Relaxed structures from a DFT study of an adlayer of C6H6 on Si-terminated tetragonal WSi2(112)

They can include metastable forms and reference structures, such as a clean host or a free molecule. Learned potentials proposed many of the starting structures, and made any amorphous part.

A slab (C48H48Si80W32), relaxed in rev-vdW-DF2 with the first 64 atoms held:
208
Lattice="12.8777 0 0 -0.055 12.8776 0 0 0 27.5" pbc="T T F"
Si 3.079 3.092 6
Si 9.518 3.092 6
Si 6.285 6.311 6
Si 12.723 6.311 6
Si 3.051 9.531 6
Si 9.49 9.531 6
Si 6.257 12.75 6
Si 12.696 12.75 6
Si 5.51 2.3 6.67
Si 11.949 2.3 6.67
Si 2.277 5.519 6.67
Si 8.715 5.519 6.67
Si 5.482 8.739 6.67
Si 11.921 8.739 6.67
Si 2.249 11.958 6.67
Si 8.688 11.958 6.67
W 1.479 1.485 7.322
W 7.918 1.485 7.322
W 4.685 4.705 7.322
W 11.123 4.705 7.322
W 1.451 7.924 7.322
W 7.89 7.924 7.322
W 4.657 11.144 7.322
W 11.096 11.144 7.322
Si 3.887 0.671 7.973
Si 10.326 0.671 7.973
Si 0.654 3.89 7.973
Si 7.093 3.89 7.973
Si 3.86 7.109 7.973
Si 10.299 7.109 7.973
Si 0.626 10.329 7.973
Si 7.065 10.329 7.973
Si 3.085 3.098 8.643
Si 9.524 3.098 8.643
Si 6.29 6.317 8.643
Si 12.729 6.317 8.643
Si 3.057 9.537 8.643
Si 9.496 9.537 8.643
Si 6.263 12.756 8.643
Si 12.702 12.756 8.643
W 5.493 2.283 9.294
W 11.932 2.283 9.294
W 2.26 5.503 9.294
W 8.699 5.503 9.294
W 5.465 8.722 9.294
W 11.904 8.722 9.294
W 2.232 11.941 9.294
W 8.671 11.941 9.294
Si 1.462 1.469 9.946
Si 7.901 1.469 9.946
Si 4.668 4.688 9.946
Si 11.107 4.688 9.946
Si 1.435 7.907 9.946
Si 7.874 7.907 9.946
Si 4.64 11.127 9.946
Si 11.079 11.127 9.946
Si 3.893 0.676 10.616
Si 10.332 0.676 10.616
Si 0.66 3.896 10.616
Si 7.099 3.896 10.616
Si 3.866 7.115 10.616
Si 10.304 7.115 10.616
Si 0.632 10.335 10.616
Si 7.071 10.335 10.616
W 3.078 3.089 11.265
W 9.516 3.09 11.265
W 6.284 6.309 11.267
W 12.722 6.309 11.267
W 3.05 9.528 11.265
W 9.489 9.528 11.265
W 6.256 12.748 11.267
W 12.695 12.748 11.267
Si 5.51 2.295 11.88
Si 11.949 2.295 11.88
Si 2.278 5.513 11.88
Si 8.717 5.513 11.88
Si 5.482 8.734 11.881
Si 11.921 8.734 11.88
Si 2.25 11.952 11.88
Si 8.689 11.952 11.88
Si 1.452 1.469 12.761
Si 7.891 1.469 12.761
Si 4.658 4.688 12.764
Si 11.098 4.688 12.764
Si 1.424 7.908 12.761
Si 7.864 7.907 12.761
Si 4.631 11.126 12.764
Si 11.07 11.127 12.764
W 3.923 0.699 13.176
W 10.361 0.699 13.176
W 0.69 3.918 13.178
W 7.129 3.919 13.178
W 3.895 7.138 13.176
W 10.334 7.138 13.176
W 0.662 10.358 13.178
W 7.102 10.357 13.178
Si 3.052 3.097 13.879
Si 9.49 3.098 13.879
Si 6.252 6.318 13.886
Si 12.692 6.317 13.886
Si 3.023 9.536 13.879
Si 9.463 9.536 13.879
Si 6.226 12.756 13.886
Si 12.664 12.757 13.886
Si 5.456 2.464 14.39
Si 11.893 2.465 14.39
Si 2.21 5.695 14.385
Si 8.648 5.696 14.384
Si 5.427 8.903 14.39
Si 11.867 8.902 14.39
Si 2.182 12.134 14.385
Si 8.622 12.133 14.385
H 1.556 1.614 16.297
H 7.995 1.615 16.298
H 5.075 4.84 16.259
H 11.512 4.841 16.258
H 7.973 8.05 16.3
H 1.535 8.052 16.301
H 5.048 11.288 16.256
H 11.488 11.286 16.258
H 4.22 0.699 16.702
H 10.66 0.697 16.702
H 2.418 3.913 16.741
H 8.857 3.914 16.742
H 4.193 7.13 16.703
H 10.63 7.13 16.703
H 2.406 10.346 16.75
H 8.846 10.344 16.748
C 1.641 1.98 17.326
C 8.08 1.981 17.327
C 5.024 5.22 17.286
C 11.462 5.221 17.284
C 1.617 8.417 17.33
C 8.056 8.416 17.329
C 4.999 11.668 17.282
C 11.439 11.667 17.284
C 4.559 0.072 17.53
C 10.998 0.071 17.531
C 4.529 6.502 17.532
C 10.967 6.503 17.532
C 2.128 3.265 17.572
C 8.566 3.266 17.573
C 2.109 9.699 17.579
C 8.548 9.697 17.578
H 0.897 0.15 18.202
H 7.336 0.15 18.203
H 5.824 3.41 18.155
H 12.262 3.41 18.153
H 0.86 6.59 18.202
H 7.299 6.589 18.203
H 5.803 9.858 18.15
H 12.242 9.857 18.153
C 5.443 4.415 18.346
C 11.882 4.415 18.344
C 5.422 10.863 18.342
C 11.861 10.862 18.344
C 1.267 1.159 18.391
C 7.706 1.16 18.392
C 1.234 7.597 18.393
C 7.673 7.596 18.393
C 4.489 0.555 18.837
C 10.928 0.555 18.838
C 4.457 6.986 18.839
C 10.896 6.986 18.839
C 2.234 3.738 18.88
C 8.673 3.739 18.881
C 2.212 10.171 18.888
C 8.652 10.17 18.886
H 4.112 1.561 19.025
H 10.551 1.561 19.025
H 4.081 7.993 19.027
H 10.52 7.992 19.027
H 2.606 4.747 19.064
H 9.045 4.748 19.066
H 2.588 11.178 19.075
H 9.027 11.177 19.073
C 5.346 11.345 19.65
C 1.372 1.633 19.7
C 7.811 1.633 19.701
C 5.366 4.897 19.654
C 11.805 4.897 19.652
C 1.337 8.069 19.703
C 7.775 8.069 19.703
C 11.785 11.345 19.652
C 1.857 2.919 19.945
C 8.296 2.919 19.946
C 4.87 6.179 19.901
C 11.309 6.179 19.899
C 8.265 9.353 19.95
C 4.849 12.626 19.897
C 11.288 12.626 19.899
C 1.826 9.352 19.951
H 1.077 0.989 20.531
H 7.517 0.989 20.532
H 5.691 4.265 20.483
H 12.131 4.265 20.481
H 1.036 7.426 20.532
H 7.474 7.426 20.533
H 5.673 10.713 20.478
H 12.112 10.713 20.48
H 4.844 0.126 20.921
H 11.282 0.126 20.922
H 4.808 6.557 20.924
H 11.247 6.556 20.923
H 1.94 3.288 20.97
H 8.379 3.288 20.971
H 1.907 9.721 20.976
H 8.346 9.721 20.975

A slab (C48H48Si80W32), relaxed in rev-vdW-DF2 with the first 64 atoms held:
208
Lattice="12.8777 0 0 -0.055 12.8776 0 0 0 27.5" pbc="T T F"
Si 3.079 3.092 6
Si 9.518 3.092 6
Si 6.285 6.311 6
Si 12.723 6.311 6
Si 3.051 9.531 6
Si 9.49 9.531 6
Si 6.257 12.75 6
Si 12.696 12.75 6
Si 5.51 2.3 6.67
Si 11.949 2.3 6.67
Si 2.277 5.519 6.67
Si 8.715 5.519 6.67
Si 5.482 8.739 6.67
Si 11.921 8.739 6.67
Si 2.249 11.958 6.67
Si 8.688 11.958 6.67
W 1.479 1.485 7.322
W 7.918 1.485 7.322
W 4.685 4.705 7.322
W 11.123 4.705 7.322
W 1.451 7.924 7.322
W 7.89 7.924 7.322
W 4.657 11.144 7.322
W 11.096 11.144 7.322
Si 3.887 0.671 7.973
Si 10.326 0.671 7.973
Si 0.654 3.89 7.973
Si 7.093 3.89 7.973
Si 3.86 7.109 7.973
Si 10.299 7.109 7.973
Si 0.626 10.329 7.973
Si 7.065 10.329 7.973
Si 3.085 3.098 8.643
Si 9.524 3.098 8.643
Si 6.29 6.317 8.643
Si 12.729 6.317 8.643
Si 3.057 9.537 8.643
Si 9.496 9.537 8.643
Si 6.263 12.756 8.643
Si 12.702 12.756 8.643
W 5.493 2.283 9.294
W 11.932 2.283 9.294
W 2.26 5.503 9.294
W 8.699 5.503 9.294
W 5.465 8.722 9.294
W 11.904 8.722 9.294
W 2.232 11.941 9.294
W 8.671 11.941 9.294
Si 1.462 1.469 9.946
Si 7.901 1.469 9.946
Si 4.668 4.688 9.946
Si 11.107 4.688 9.946
Si 1.435 7.907 9.946
Si 7.874 7.907 9.946
Si 4.64 11.127 9.946
Si 11.079 11.127 9.946
Si 3.893 0.676 10.616
Si 10.332 0.676 10.616
Si 0.66 3.896 10.616
Si 7.099 3.896 10.616
Si 3.866 7.115 10.616
Si 10.304 7.115 10.616
Si 0.632 10.335 10.616
Si 7.071 10.335 10.616
W 3.083 3.094 11.3
W 9.522 3.094 11.299
W 6.289 6.313 11.299
W 12.728 6.313 11.299
W 3.056 9.532 11.299
W 9.495 9.533 11.3
W 6.261 12.752 11.299
W 12.7 12.752 11.299
Si 5.5 2.287 11.901
Si 11.938 2.288 11.901
Si 2.266 5.507 11.901
Si 8.705 5.506 11.901
Si 5.472 8.726 11.901
Si 11.911 8.725 11.901
Si 2.239 11.945 11.901
Si 8.677 11.946 11.901
Si 1.456 1.463 12.638
Si 7.895 1.463 12.636
Si 4.662 4.683 12.637
Si 11.101 4.683 12.635
Si 1.429 7.902 12.636
Si 7.868 7.902 12.637
Si 4.635 11.122 12.635
Si 11.074 11.121 12.637
W 3.925 0.701 13.153
W 10.364 0.703 13.152
W 0.692 3.922 13.152
W 7.131 3.921 13.153
W 3.897 7.141 13.152
W 10.337 7.14 13.153
W 0.665 10.36 13.153
W 7.103 10.361 13.153
Si 2.851 2.886 14.102
Si 9.285 2.881 14.112
Si 6.057 6.105 14.102
Si 12.49 6.1 14.113
Si 2.819 9.32 14.112
Si 9.262 9.324 14.102
Si 6.024 12.539 14.113
Si 12.468 12.544 14.102
Si 5.548 2.46 14.471
Si 11.985 2.462 14.469
Si 2.312 5.683 14.469
Si 8.753 5.68 14.471
Si 5.518 8.902 14.469
Si 11.959 8.899 14.471
Si 2.287 12.119 14.471
Si 8.723 12.121 14.469
C 0.274 0.087 15.921
C 6.713 0.088 15.931
C 3.48 3.307 15.921
C 9.92 3.308 15.93
C 0.246 6.527 15.931
C 6.685 6.526 15.921
C 3.453 9.747 15.93
C 9.891 9.745 15.921
H 0.516 1.173 15.98
H 6.954 1.175 15.981
H 3.723 4.392 15.979
H 10.161 4.395 15.981
H 0.487 7.614 15.981
H 6.927 7.611 15.979
H 3.694 10.834 15.981
H 10.133 10.831 15.98
C 4.757 2.526 16.213
C 11.202 2.534 16.215
C 7.962 5.746 16.213
C 1.529 5.754 16.215
C 4.735 8.973 16.215
C 11.168 8.966 16.213
C 1.496 12.185 16.213
C 7.941 12.192 16.215
H 4.415 1.468 16.264
H 10.866 1.474 16.275
H 1.194 4.694 16.275
H 7.62 4.687 16.263
H 4.399 7.914 16.276
H 10.827 7.907 16.264
H 1.155 11.127 16.264
H 7.606 11.132 16.275
H 1.441 2.808 16.733
H 4.645 6.028 16.732
H 7.852 9.246 16.733
H 11.057 12.465 16.733
H 7.889 2.816 16.772
H 11.094 6.035 16.773
H 1.422 9.254 16.771
H 4.628 12.473 16.774
C 2.492 2.949 16.988
C 8.943 2.956 17.011
C 5.696 6.168 16.987
C 12.148 6.175 17.011
C 2.476 9.395 17.01
C 8.902 9.387 16.987
C 5.683 12.614 17.012
C 12.108 12.606 16.988
C 5.261 2.868 17.578
C 11.719 2.885 17.572
C 2.046 6.105 17.572
C 8.465 6.088 17.578
C 5.252 9.325 17.572
C 11.672 9.308 17.578
C 2 12.528 17.578
C 8.459 12.544 17.572
H 6.324 2.895 17.818
H 12.784 2.917 17.801
H 3.112 6.14 17.8
H 9.528 6.114 17.818
H 12.735 9.335 17.818
H 6.317 9.358 17.801
H 3.063 12.556 17.817
H 9.524 12.578 17.799
C 2.933 2.843 18.262
C 9.399 2.859 18.28
C 6.137 6.062 18.261
C 12.604 6.077 18.281
C 2.932 9.298 18.28
C 9.343 9.28 18.262
C 6.139 12.516 18.281
C 12.55 12.5 18.262
C 4.34 3.003 18.564
C 10.809 3.023 18.567
C 1.136 6.243 18.567
C 7.544 6.223 18.564
C 10.751 9.442 18.564
C 4.341 9.463 18.567
C 1.079 12.662 18.564
C 7.549 12.682 18.567
H 2.23 2.622 19.07
H 8.705 2.644 19.097
H 5.434 5.84 19.069
H 11.911 5.863 19.098
H 2.238 9.083 19.097
H 8.641 9.059 19.07
H 5.446 12.301 19.099
H 11.847 12.279 19.07
H 4.655 3.162 19.599
H 11.134 3.19 19.597
H 1.462 6.41 19.597
H 7.859 6.381 19.599
H 4.667 9.63 19.597
H 11.065 9.6 19.599
H 1.394 12.821 19.599
H 7.875 12.849 19.597

A slab (C48H48Si80W32), relaxed in rev-vdW-DF2 with the first 64 atoms held:
208
Lattice="12.8777 0 0 -0.055 12.8776 0 0 0 27.5" pbc="T T F"
Si 3.079 3.092 6
Si 9.518 3.092 6
Si 6.285 6.311 6
Si 12.723 6.311 6
Si 3.051 9.531 6
Si 9.49 9.531 6
Si 6.257 12.75 6
Si 12.696 12.75 6
Si 5.51 2.3 6.67
Si 11.949 2.3 6.67
Si 2.277 5.519 6.67
Si 8.715 5.519 6.67
Si 5.482 8.739 6.67
Si 11.921 8.739 6.67
Si 2.249 11.958 6.67
Si 8.688 11.958 6.67
W 1.479 1.485 7.322
W 7.918 1.485 7.322
W 4.685 4.705 7.322
W 11.123 4.705 7.322
W 1.451 7.924 7.322
W 7.89 7.924 7.322
W 4.657 11.144 7.322
W 11.096 11.144 7.322
Si 3.887 0.671 7.973
Si 10.326 0.671 7.973
Si 0.654 3.89 7.973
Si 7.093 3.89 7.973
Si 3.86 7.109 7.973
Si 10.299 7.109 7.973
Si 0.626 10.329 7.973
Si 7.065 10.329 7.973
Si 3.085 3.098 8.643
Si 9.524 3.098 8.643
Si 6.29 6.317 8.643
Si 12.729 6.317 8.643
Si 3.057 9.537 8.643
Si 9.496 9.537 8.643
Si 6.263 12.756 8.643
Si 12.702 12.756 8.643
W 5.493 2.283 9.294
W 11.932 2.283 9.294
W 2.26 5.503 9.294
W 8.699 5.503 9.294
W 5.465 8.722 9.294
W 11.904 8.722 9.294
W 2.232 11.941 9.294
W 8.671 11.941 9.294
Si 1.462 1.469 9.946
Si 7.901 1.469 9.946
Si 4.668 4.688 9.946
Si 11.107 4.688 9.946
Si 1.435 7.907 9.946
Si 7.874 7.907 9.946
Si 4.64 11.127 9.946
Si 11.079 11.127 9.946
Si 3.893 0.676 10.616
Si 10.332 0.676 10.616
Si 0.66 3.896 10.616
Si 7.099 3.896 10.616
Si 3.866 7.115 10.616
Si 10.304 7.115 10.616
Si 0.632 10.335 10.616
Si 7.071 10.335 10.616
W 9.5 3.078 11.248
W 3.061 3.078 11.252
W 6.283 6.308 11.283
W 12.721 6.309 11.281
W 3.06 9.527 11.261
W 9.5 9.527 11.27
W 6.245 12.739 11.281
W 12.682 12.741 11.279
Si 5.465 2.334 11.886
Si 11.905 2.335 11.885
Si 2.304 5.505 11.893
Si 8.743 5.504 11.895
Si 5.503 8.685 11.901
Si 11.939 8.684 11.905
Si 2.227 11.979 11.872
Si 8.664 11.978 11.879
Si 1.433 7.859 12.743
Si 7.871 7.858 12.743
Si 4.627 11.173 12.657
Si 11.065 11.17 12.655
Si 1.488 1.47 12.757
Si 7.928 1.466 12.756
Si 4.649 4.691 12.834
Si 11.089 4.697 12.826
W 0.652 3.923 13.206
W 7.093 3.914 13.203
W 0.676 10.335 13.232
W 7.123 10.328 13.239
W 3.902 0.699 13.307
W 10.338 0.701 13.304
W 3.909 7.166 13.351
W 10.345 7.161 13.351
Si 3.088 3.089 13.833
Si 9.53 3.096 13.815
Si 2.916 9.498 13.753
Si 9.364 9.479 13.77
Si 6.283 12.602 13.833
Si 12.704 12.619 13.825
Si 6.295 6.353 13.885
Si 12.736 6.358 13.881
Si 5.976 1.916 14.391
Si 12.402 1.944 14.396
Si 2.192 5.468 14.446
Si 8.609 5.469 14.45
Si 5.08 9.361 14.454
Si 11.538 9.37 14.484
Si 8.87 11.817 14.485
Si 2.368 11.861 14.462
H 5.3 4.059 15.27
H 11.686 4.088 15.269
H 0.56 8.511 15.365
H 6.943 8.526 15.375
C 12.727 3.996 15.63
C 0.697 9.604 15.568
C 7.064 9.618 15.591
C 10.099 0.698 15.741
C 6.328 3.953 15.66
C 3.538 6.974 15.738
C 9.937 6.982 15.729
C 3.654 0.684 15.761
H 9.017 7.588 15.839
H 5.583 11.261 15.779
H 1.528 0.414 15.889
H 7.679 2.267 15.904
H 3.862 4.818 15.891
H 10.291 4.834 15.895
H 2.631 7.594 15.856
H 12.096 11.244 15.863
H 11.061 0.226 16.044
H 1.196 2.33 15.967
H 4.559 0.12 16.075
H 8.028 0.228 16.115
C 6.604 2.507 16.079
C 0.113 2.559 16.093
C 3.067 5.56 16.109
C 9.485 5.563 16.11
C 5.706 10.19 16.07
C 12.234 10.164 16.106
C 2.386 12.698 16.146
H 10.201 2.917 16.214
C 8.957 12.583 16.202
H 3.996 2.873 16.252
H 2.846 9.569 16.316
H 9.169 9.502 16.424
H 0.089 6.053 16.502
C 3.577 1.929 16.597
C 9.924 1.928 16.583
H 6.477 5.99 16.577
H 5.43 7.922 16.566
H 11.827 7.92 16.56
C 1.788 9.568 16.596
C 12.843 4.99 16.723
C 8.103 9.58 16.664
C 6.406 4.918 16.776
C 4.493 7.425 16.794
C 10.879 7.448 16.788
C 6.321 2.135 17.484
C 12.652 2.231 17.498
C 2.685 5.376 17.523
C 9.102 5.381 17.522
C 5.398 10.085 17.51
C 11.989 9.978 17.551
C 2.283 12.463 17.613
C 9.143 12.297 17.66
H 6.349 1.078 17.769
H 12.628 1.181 17.808
H 2.149 4.477 17.811
H 8.604 4.463 17.818
C 9.595 1.797 17.893
C 3.145 1.852 17.881
C 1.465 9.415 17.899
H 11.009 10.253 17.949
H 4.41 10.404 17.854
C 12.647 4.611 18.01
C 7.724 9.499 17.96
H 1.812 11.57 18.008
C 6.225 4.5 18.054
C 4.2 7.165 18.092
C 10.568 7.208 18.086
H 8.982 11.313 18.08
C 2.687 0.603 18.434
C 6.147 3.102 18.413
C 12.501 3.227 18.4
C 0.104 9.577 18.378
C 6.359 9.73 18.393
C 9.438 0.483 18.463
H 3.192 2.734 18.522
H 9.559 2.675 18.54
C 3.166 6.228 18.462
C 9.544 6.261 18.456
H 2.263 9.255 18.63
H 8.485 9.313 18.724
H 6.171 5.249 18.848
H 12.628 5.379 18.787
H 4.854 7.552 18.877
H 11.215 7.6 18.875
H 12.294 2.994 19.448
H 9.506 0.352 19.546
H 2.549 0.51 19.514
H 5.973 2.835 19.459
H 2.935 6.07 19.519
H 9.308 6.107 19.513
H 12.793 9.474 19.45
H 6.138 9.697 19.462

A slab (C60H60Si80W32), relaxed in rev-vdW-DF2 with the first 64 atoms held:
232
Lattice="12.8777 0 0 -0.055 12.8776 0 0 0 27.5" pbc="T T F"
Si 3.079 3.092 6
Si 9.518 3.092 6
Si 6.285 6.311 6
Si 12.723 6.311 6
Si 3.051 9.531 6
Si 9.49 9.531 6
Si 6.257 12.75 6
Si 12.696 12.75 6
Si 5.51 2.3 6.67
Si 11.949 2.3 6.67
Si 2.277 5.519 6.67
Si 8.715 5.519 6.67
Si 5.482 8.739 6.67
Si 11.921 8.739 6.67
Si 2.249 11.958 6.67
Si 8.688 11.958 6.67
W 1.479 1.485 7.322
W 7.918 1.485 7.322
W 4.685 4.705 7.322
W 11.123 4.705 7.322
W 1.451 7.924 7.322
W 7.89 7.924 7.322
W 4.657 11.144 7.322
W 11.096 11.144 7.322
Si 3.887 0.671 7.973
Si 10.326 0.671 7.973
Si 0.654 3.89 7.973
Si 7.093 3.89 7.973
Si 3.86 7.109 7.973
Si 10.299 7.109 7.973
Si 0.626 10.329 7.973
Si 7.065 10.329 7.973
Si 3.085 3.098 8.643
Si 9.524 3.098 8.643
Si 6.29 6.317 8.643
Si 12.729 6.317 8.643
Si 3.057 9.537 8.643
Si 9.496 9.537 8.643
Si 6.263 12.756 8.643
Si 12.702 12.756 8.643
W 5.493 2.283 9.294
W 11.932 2.283 9.294
W 2.26 5.503 9.294
W 8.699 5.503 9.294
W 5.465 8.722 9.294
W 11.904 8.722 9.294
W 2.232 11.941 9.294
W 8.671 11.941 9.294
Si 1.462 1.469 9.946
Si 7.901 1.469 9.946
Si 4.668 4.688 9.946
Si 11.107 4.688 9.946
Si 1.435 7.907 9.946
Si 7.874 7.907 9.946
Si 4.64 11.127 9.946
Si 11.079 11.127 9.946
Si 3.893 0.676 10.616
Si 10.332 0.676 10.616
Si 0.66 3.896 10.616
Si 7.099 3.896 10.616
Si 3.866 7.115 10.616
Si 10.304 7.115 10.616
Si 0.632 10.335 10.616
Si 7.071 10.335 10.616
W 3.079 3.092 11.264
W 9.519 3.094 11.265
W 6.277 6.311 11.284
W 12.714 6.309 11.282
W 3.055 9.539 11.339
W 9.495 9.539 11.34
W 6.266 12.752 11.277
W 12.706 12.753 11.277
Si 5.505 2.293 11.873
Si 11.945 2.296 11.873
Si 2.272 5.522 11.894
Si 8.711 5.524 11.89
Si 2.262 11.933 11.921
Si 8.703 11.932 11.921
Si 5.449 8.714 12.03
Si 11.887 8.715 12.03
Si 4.683 11.162 12.581
Si 11.124 11.165 12.578
Si 1.469 1.468 12.679
Si 7.908 1.472 12.676
Si 4.669 4.675 12.733
Si 11.108 4.675 12.731
Si 1.399 7.897 12.703
Si 7.841 7.898 12.7
W 3.914 0.717 13.16
W 10.355 0.721 13.154
W 0.702 3.871 13.163
W 7.139 3.872 13.161
W 3.801 7.114 13.195
W 10.242 7.121 13.207
W 0.649 10.371 13.186
W 7.086 10.371 13.185
Si -0.021 6.154 13.835
Si 6.402 6.151 13.838
Si 9.514 3.049 13.871
Si 3.074 3.057 13.863
Si 6.165 12.697 13.896
Si 12.611 12.697 13.899
Si 2.899 9.39 14.016
Si 9.332 9.4 14.02
Si 5.544 2.321 14.372
Si 12.005 2.302 14.372
Si 8.864 5.362 14.433
Si 8.496 12.342 14.446
Si 2.422 5.376 14.454
Si 2.07 12.318 14.46
H 4.278 11.21 14.931
H 10.703 11.23 14.909
Si 6.258 9.389 15.234
Si 12.657 9.388 15.221
H 11.069 7.274 15.3
H 4.702 7.266 15.374
C 5.709 6.745 15.542
C 12.075 6.738 15.496
C 3.654 10.464 15.467
C 10.074 10.498 15.458
H 7.766 7.511 15.718
H 1.245 7.487 15.815
H 11.357 4.665 15.906
H 4.926 4.707 15.987
C 0.207 7.747 16.122
C 6.753 7.753 16.111
C 9.063 11.436 16.134
C 2.624 11.374 16.153
H 1.498 2.834 16.309
H 7.603 3.043 16.394
C 5.424 5.574 16.43
C 11.75 5.571 16.375
C 4.679 9.798 16.364
C 11.091 9.841 16.365
H 1.638 10.917 16.417
H 8.086 10.993 16.448
H 4.404 8.807 16.78
H 10.811 8.862 16.806
C 9.693 12.269 17.139
H 3.815 3.028 17.203
C 3.211 12.163 17.211
H 9.862 3.606 17.257
C 1.703 2.613 17.36
C 7.918 2.684 17.376
C 5.161 10.713 17.403
C 11.6 10.775 17.369
H 9.182 0.216 17.578
C 0.17 7.795 17.614
C 6.86 7.755 17.601
C 10.978 12.002 17.613
H 2.671 0.072 17.683
H 6.059 1.654 17.744
C 5.73 5.6 17.743
C 11.921 5.645 17.712
C 4.495 11.903 17.696
H 12.525 2.121 17.787
C 2.999 2.727 17.866
C 9.186 2.999 17.863
H 3.187 7.306 18
H 5.996 10.409 18.039
H 12.421 10.462 18.019
C 7.044 1.911 18.144
H 0.711 8.605 18.114
H 7.439 8.56 18.064
C 0.657 2.216 18.196
H 11.657 4.793 18.342
H 11.424 12.682 18.344
H 5.483 4.742 18.373
C 6.382 6.745 18.357
C 12.482 6.819 18.352
H 4.906 12.555 18.472
H 2.496 5.147 18.993
H 8.238 10.548 19.03
C 9.578 2.552 19.127
C 3.105 7.215 19.087
C 3.25 2.457 19.214
H 1.521 11.137 19.187
C 7.433 1.466 19.41
H 6.515 6.751 19.442
H 12.522 6.858 19.441
C 0.907 1.94 19.542
H 10.571 2.801 19.51
H 3.66 9.267 19.47
H 4.262 2.558 19.614
C 2.722 5.994 19.643
C 8.7 1.794 19.904
C 3.371 8.309 19.91
H 6.759 0.854 20.015
C 2.203 2.068 20.051
H 8.861 7.726 20.142
H 6.255 9.457 20.126
C 8.076 10.634 20.109
H 0.096 1.616 20.2
H 9.044 5.243 20.183
H 12.248 10.57 20.325
C 1.426 11.236 20.272
H 9.853 11.821 20.395
H 3.461 11.908 20.518
C 9.782 5.855 20.706
C 9.681 7.247 20.68
C 6.97 10.034 20.717
H 9.001 1.449 20.895
C 0.223 10.926 20.907
C 8.992 11.354 20.878
C 2.62 5.863 21.028
C 2.52 11.672 21.02
H 2.396 1.849 21.103
C 10.632 8.03 21.338
C 3.255 8.181 21.297
H 10.539 9.117 21.317
H 10.914 4.16 21.424
C 10.836 5.249 21.394
H 2.324 4.904 21.46
C 2.887 6.957 21.856
H 3.437 9.045 21.939
C 11.793 6.032 22.043
C 11.693 7.425 22.013
C 6.781 10.159 22.095
C 0.113 11.057 22.294
C 8.8 11.479 22.255
C 2.412 11.801 22.405
H 12.453 8.037 22.504
H 12.625 5.556 22.565
H 5.921 9.681 22.568
H 12.05 10.809 22.792
H 2.8 6.857 22.94
C 7.694 10.883 22.863
H 9.517 12.043 22.857
C 1.207 11.495 23.043
H 3.27 12.139 22.989
H 7.547 10.977 23.941
H 1.122 11.595 24.126
